Relaxed structures: LaFeSi3

A uniaxial stress strained LaFeSi3 along [110]. Positive strain is tensile. Indices refer to the conventional cell of the ordered crystal (I4mm). The atoms and the rest of the lattice relaxed, so that the only stress is the imposed one.

LaFeSi3 (I4mm), relaxed in PBEsol (GPAW):
{"group": "I4mm", "cell": {"a": 4.144, "c": 9.704}, "sites": [["Fe", "2a", 0, 0, 0.6589], ["La", "2a", 0, 0, 0.0013], ["Si", "2a", 0, 0, 0.4278], ["Si", "4b", 0, 0.5, 0.2567]]}

LaFeSi3 (I4mm), relaxed in MS-PBEl (VASP):
{"group": "I4mm", "cell": {"a": 4.16, "c": 9.715}, "sites": [["Fe", "2a", 0, 0, 0.659], ["La", "2a", 0, 0, 0.0013], ["Si", "2a", 0, 0, 0.4271], ["Si", "4b", 0, 0.5, 0.257]]}

LaFeSi3 (I4mm), -1.5% uniaxial strain along [110], relaxed in r2SCAN (VASP):
{"group": "Fmm2", "cell": {"a": 5.802, "b": 5.906, "c": 9.801}, "sites": [["Fe", "4a", 0, 0, 0.3411], ["La", "4a", 0, 0, 0.9996], ["Si", "4a", 0, 0, 0.5713], ["Si", "8b", 0.25, 0.25, 0.2434]]}

LaFeSi3 (I4mm), -1.5% uniaxial strain along [110], relaxed in PBEsol (GPAW):
{"group": "Fmm2", "cell": {"a": 5.773, "b": 5.876, "c": 9.749}, "sites": [["Fe", "4a", 0, 0, 0.3417], ["La", "4a", 0, 0, 0.9988], ["Si", "4a", 0, 0, 0.5721], ["Si", "8b", 0.25, 0.25, 0.2431]]}

LaFeSi3 (I4mm), -1.5% uniaxial strain along [110], relaxed in MS-PBEl (VASP):
{"group": "Fmm2", "cell": {"a": 5.795, "b": 5.897, "c": 9.76}, "sites": [["Fe", "4a", 0, 0, 0.3415], ["La", "4a", 0, 0, 0.9988], ["Si", "4a", 0, 0, 0.5728], ["Si", "8b", 0.25, 0.25, 0.2428]]}

LaFeSi3 (I4mm), -3% uniaxial strain along [110], relaxed in r2SCAN (VASP):
{"group": "Fmm2", "cell": {"a": 5.713, "b": 5.92, "c": 9.842}, "sites": [["Fe", "4a", 0, 0, 0.3415], ["La", "4a", 0, 0, 0.9995], ["Si", "4a", 0, 0, 0.5714], ["Si", "8b", 0.25, 0.25, 0.2431]]}

LaFeSi3 (I4mm), -3% uniaxial strain along [110], relaxed in PBEsol (GPAW):
{"group": "Fmm2", "cell": {"a": 5.685, "b": 5.893, "c": 9.791}, "sites": [["Fe", "4a", 0, 0, 0.3422], ["La", "4a", 0, 0, 0.9987], ["Si", "4a", 0, 0, 0.5721], ["Si", "8b", 0.25, 0.25, 0.2428]]}

LaFeSi3 (I4mm), -3% uniaxial strain along [110], relaxed in MS-PBEl (VASP):
{"group": "Fmm2", "cell": {"a": 5.707, "b": 5.911, "c": 9.803}, "sites": [["Fe", "4a", 0, 0, 0.342], ["La", "4a", 0, 0, 0.9988], ["Si", "4a", 0, 0, 0.5728], ["Si", "8b", 0.25, 0.25, 0.2425]]}

LaFeSi3 (I4mm), -4.5% uniaxial strain along [110], relaxed in r2SCAN (VASP):
{"group": "Fmm2", "cell": {"a": 5.625, "b": 5.936, "c": 9.884}, "sites": [["Fe", "4a", 0, 0, 0.3419], ["La", "4a", 0, 0, 0.9993], ["Si", "4a", 0, 0, 0.5717], ["Si", "8b", 0.25, 0.25, 0.2429]]}

LaFeSi3 (I4mm), -4.5% uniaxial strain along [110], relaxed in PBEsol (GPAW):
{"group": "Fmm2", "cell": {"a": 5.597, "b": 5.908, "c": 9.835}, "sites": [["Fe", "4a", 0, 0, 0.3428], ["La", "4a", 0, 0, 0.9985], ["Si", "4a", 0, 0, 0.5724], ["Si", "8b", 0.25, 0.25, 0.2425]]}

LaFeSi3 (I4mm), -4.5% uniaxial strain along [110], relaxed in MS-PBEl (VASP):
{"group": "Fmm2", "cell": {"a": 5.618, "b": 5.926, "c": 9.845}, "sites": [["Fe", "4a", 0, 0, 0.3425], ["La", "4a", 0, 0, 0.9986], ["Si", "4a", 0, 0, 0.5731], ["Si", "8b", 0.25, 0.25, 0.2423]]}

LaFeSi3 (I4mm), -4.5% uniaxial strain along [110], other dimensions held, relaxed in r2SCAN (VASP):
{"group": "Fmm2", "cell": {"a": 5.625, "b": 5.89, "c": 9.76}, "sites": [["Fe", "4a", 0, 0, 0.3424], ["La", "4a", 0, 0, 0.9984], ["Si", "4a", 0, 0, 0.573], ["Si", "8b", 0.25, 0.25, 0.2425]]}

LaFeSi3 (I4mm), -4.5% uniaxial strain along [110], other dimensions held, relaxed in PBEsol (GPAW):
{"group": "Fmm2", "cell": {"a": 5.597, "b": 5.861, "c": 9.704}, "sites": [["Fe", "4a", 0, 0, 0.3431], ["La", "4a", 0, 0, 0.9977], ["Si", "4a", 0, 0, 0.5736], ["Si", "8b", 0.25, 0.25, 0.2422]]}

LaFeSi3 (I4mm), -4.5% uniaxial strain along [110], other dimensions held, relaxed in MS-PBEl (VASP):
{"group": "Fmm2", "cell": {"a": 5.618, "b": 5.883, "c": 9.716}, "sites": [["Fe", "4a", 0, 0, 0.3428], ["La", "4a", 0, 0, 0.9977], ["Si", "4a", 0, 0, 0.5742], ["Si", "8b", 0.25, 0.25, 0.242]]}
